Relaxed surfaces of Ti6GaGe (P-6m2)

Miller indices refer to the conventional cell with roughly a = 5.7 Å, c = 4.6 Å. A slab's termination, or an adsorbate's site, needn't be the most stable one. Unless it was free, the lattice is the bulk crystal's, which may come from another functional.

A (0001) slab (2 Ga, 2 Ge and 12 Ti atoms), relaxed in RPBE with the first 8 atoms held:
16
Lattice="5.75 0 0 -2.875 4.9796 0 0 0 21.6891" pbc="T T F"
Ga 0 0 6.026
Ti -1.388 2.519 6.198
Ti 1.388 2.519 6.198
Ti 0 4.922 6.198
Ti 1.413 0.816 8.43
Ti 4.337 0.816 8.43
Ge 0 3.32 8.43
Ti 2.875 3.348 8.43
Ga 0 0 10.77
Ti -1.403 2.51 10.82
Ti 1.403 2.51 10.82
Ti 0 4.94 10.82
Ti 1.403 0.81 13.03
Ti 4.347 0.81 13.03
Ti 2.875 3.359 13.03
Ge 0 3.32 13.237

A (0001) slab (2 Ga, 2 Ge and 12 Ti atoms), relaxed in RPBE with the first 8 atoms held:
16
Lattice="5.75 0 0 -2.875 4.9796 0 0 0 21.6891" pbc="T T F"
Ge 0 3.32 5.993
Ti 1.406 0.812 6.191
Ti 4.344 0.812 6.191
Ti 2.875 3.356 6.191
Ga 0 0 8.43
Ti -1.404 2.509 8.43
Ti 1.404 2.509 8.43
Ti 0 4.941 8.43
Ti 1.423 0.822 10.828
Ti 4.327 0.822 10.828
Ge 0 3.32 10.753
Ti 2.875 3.336 10.828
Ti -1.377 2.524 13.023
Ti 1.377 2.524 13.023
Ti 0 4.91 13.023
Ga 0 0 13.203

A (0001) slab with H added as an adsorbate (2 Ga, 2 Ge, 1 H and 12 Ti atoms), relaxed in RPBE with the first 8 atoms held:
17
Lattice="5.75 0 0 -2.875 4.9796 0 0 0 21.6891" pbc="T T F"
Ge 0 3.32 5.993
Ti 1.406 0.812 6.191
Ti 4.344 0.812 6.191
Ti 2.875 3.356 6.191
Ga 0 0 8.43
Ti -1.404 2.509 8.43
Ti 1.404 2.509 8.43
Ti 0 4.941 8.43
Ti 1.421 0.821 10.833
Ti 4.329 0.821 10.833
Ge 0 3.32 10.765
Ti 2.875 3.338 10.833
Ti -1.401 2.511 13.02
Ti 1.401 2.511 13.02
Ti 0 4.937 13.02
Ga 0 0 13.16
H 2.875 1.66 14.117

A (0001) slab with H added as an adsorbate (2 Ga, 2 Ge, 1 H and 12 Ti atoms), relaxed in RPBE with the first 8 atoms held:
17
Lattice="5.75 0 0 -2.875 4.9796 0 0 0 21.6891" pbc="T T F"
Ga 0 0 6.026
Ti -1.388 2.519 6.198
Ti 1.388 2.519 6.198
Ti 0 4.922 6.198
Ti 1.413 0.816 8.43
Ti 4.337 0.816 8.43
Ge 0 3.32 8.43
Ti 2.875 3.348 8.43
Ga 0 0 10.772
Ti -1.408 2.507 10.816
Ti 1.408 2.507 10.816
Ti 0 4.946 10.816
Ti 1.399 0.808 13.041
Ti 4.351 0.808 13.041
Ti 2.875 3.364 13.041
Ge 0 3.32 13.195
H 0 0 14.132

A (0001) slab with H added as an adsorbate (2 Ga, 2 Ge, 1 H and 12 Ti atoms), relaxed in RPBE with the first 8 atoms held:
17
Lattice="5.75 0 0 -2.875 4.9796 0 0 0 21.6891" pbc="T T F"
Ge 0 3.32 5.993
Ti 1.406 0.812 6.191
Ti 4.344 0.812 6.191
Ti 2.875 3.356 6.191
Ga 0 0 8.43
Ti -1.404 2.509 8.43
Ti 1.404 2.509 8.43
Ti 0 4.941 8.43
Ti 1.426 0.824 10.817
Ti 4.324 0.824 10.817
Ge 0 3.32 10.761
Ti 2.875 3.334 10.816
Ti -1.391 2.518 13.035
Ti 1.391 2.518 13.035
Ti 0 4.925 13.036
Ga 0 0.003 13.162
H 0 3.319 14.153

A (20-21) slab (4 Ga, 4 Ge and 24 Ti atoms), relaxed in RPBE with the first 16 atoms held:
32
Lattice="5.75 0 0 2.875 10.5658 0 0 0 21.6831" pbc="T T F"
Ga 2.875 6.54 6.11
Ti 1.423 1.196 6.209
Ti 4.327 1.196 6.209
Ti 5.75 6.356 6.208
Ge 5.75 3.586 6.489
Ti 2.875 3.698 6.515
Ti 4.355 8.83 6.542
Ti 7.145 8.83 6.542
Ga 0 0 8.313
Ti 4.346 5.292 8.296
Ti 7.154 5.292 8.296
Ti 5.75 10.548 8.347
Ti 1.413 2.439 8.691
Ti 4.337 2.439 8.691
Ti 2.875 7.742 8.654
Ge 5.75 7.729 8.679
Ga 5.75 4.091 10.539
Ti 4.315 9.396 10.505
Ti 7.185 9.396 10.505
Ti 2.875 4.006 10.55
Ge 2.875 1.243 10.912
Ti 5.75 1.266 10.863
Ti 4.337 6.509 10.91
Ti 7.163 6.509 10.91
Ti 1.414 2.967 12.672
Ti 4.336 2.967 12.672
Ti 2.875 8.051 12.748
Ga 5.75 8.229 12.714
Ti 1.429 0.05 12.99
Ti 4.321 0.05 12.99
Ti 5.75 5.466 13.022
Ge 2.875 5.262 13.065

A (20-21) slab with H added as an adsorbate (4 Ga, 4 Ge, 1 H and 24 Ti atoms), relaxed in RPBE with the first 16 atoms held:
33
Lattice="5.75 0 0 2.875 10.5658 0 0 0 21.6831" pbc="T T F"
Ge 2.875 5.304 6.122
Ti 1.437 0.088 6.212
Ti 4.313 0.088 6.212
Ti 5.75 5.488 6.182
Ti 1.417 3.003 6.54
Ti 4.333 3.003 6.54
Ti 2.875 8.094 6.45
Ga 5.75 8.254 6.466
Ge 2.875 1.272 8.308
Ti 5.75 1.286 8.333
Ti 4.337 6.549 8.296
Ti 7.163 6.549 8.296
Ti 2.875 4.091 8.64
Ga 5.75 4.109 8.674
Ti 4.346 9.401 8.691
Ti 7.154 9.401 8.691
Ti 1.444 2.452 10.497
Ti 4.306 2.452 10.497
Ge 5.75 7.743 10.523
Ti 2.875 7.836 10.529
Ga 5.75 0.027 10.929
Ti 4.346 5.345 10.911
Ti 7.153 5.345 10.911
Ti 5.75 10.554 10.853
Ge 5.75 3.623 12.687
Ti 2.875 3.755 12.68
Ti 4.374 8.875 12.685
Ti 7.126 8.875 12.685
Ti 1.432 1.244 12.984
Ti 4.318 1.244 12.984
Ti 5.75 6.393 13.017
Ga 2.875 6.578 13.049
H 5.75 8.135 13.879

A (20-21) slab with H added as an adsorbate (4 Ga, 4 Ge, 1 H and 24 Ti atoms), relaxed in RPBE with the first 16 atoms held:
33
Lattice="5.75 0 0 2.875 10.5658 0 0 0 21.6831" pbc="T T F"
Ga 2.875 6.54 6.11
Ti 1.423 1.196 6.209
Ti 4.327 1.196 6.209
Ti 5.75 6.356 6.208
Ge 5.75 3.586 6.489
Ti 2.875 3.698 6.515
Ti 4.355 8.83 6.542
Ti 7.145 8.83 6.542
Ga 0 0 8.313
Ti 4.346 5.292 8.296
Ti 7.154 5.292 8.296
Ti 5.75 10.548 8.347
Ti 1.413 2.439 8.691
Ti 4.337 2.439 8.691
Ti 2.875 7.742 8.654
Ge 5.75 7.729 8.679
Ga 5.75 4.088 10.537
Ti 4.314 9.386 10.512
Ti 7.185 9.385 10.51
Ti 2.876 3.998 10.554
Ge 2.875 1.244 10.918
Ti 5.75 1.263 10.86
Ti 4.337 6.508 10.902
Ti 7.164 6.507 10.904
Ti 1.401 2.947 12.686
Ti 4.349 2.944 12.688
Ti 2.876 8.022 12.749
Ga 5.751 8.21 12.72
Ti 1.434 0.044 12.984
Ti 4.319 0.04 12.983
Ge 2.876 5.252 13.042
Ti 5.749 5.429 13.018
H 5.75 3.682 13.862

A (20-21) slab with H added as an adsorbate (4 Ga, 4 Ge, 1 H and 24 Ti atoms), relaxed in RPBE with the first 16 atoms held:
33
Lattice="5.75 0 0 2.875 10.5658 0 0 0 21.6831" pbc="T T F"
Ga 2.875 6.54 6.11
Ti 1.423 1.196 6.209
Ti 4.327 1.196 6.209
Ti 5.75 6.356 6.208
Ge 5.75 3.586 6.489
Ti 2.875 3.698 6.515
Ti 4.355 8.83 6.542
Ti 7.145 8.83 6.542
Ga 0 0 8.313
Ti 4.346 5.292 8.296
Ti 7.154 5.292 8.296
Ti 5.75 10.548 8.347
Ti 1.413 2.439 8.691
Ti 4.337 2.439 8.691
Ti 2.875 7.742 8.654
Ge 5.75 7.729 8.679
Ga 5.75 4.096 10.538
Ti 4.301 9.373 10.545
Ti 7.199 9.373 10.545
Ti 2.875 4.006 10.551
Ti 5.75 1.28 10.842
Ge 2.875 1.237 10.907
Ti 4.326 6.512 10.916
Ti 7.174 6.512 10.916
Ti 1.417 2.947 12.667
Ti 4.333 2.947 12.667
Ga 5.75 8.209 12.727
Ti 2.875 7.96 12.904
Ti 1.394 0.037 12.951
Ti 4.356 0.037 12.951
Ti 5.75 5.452 13.013
Ge 2.875 5.245 13.074
H 2.875 9.654 13.986
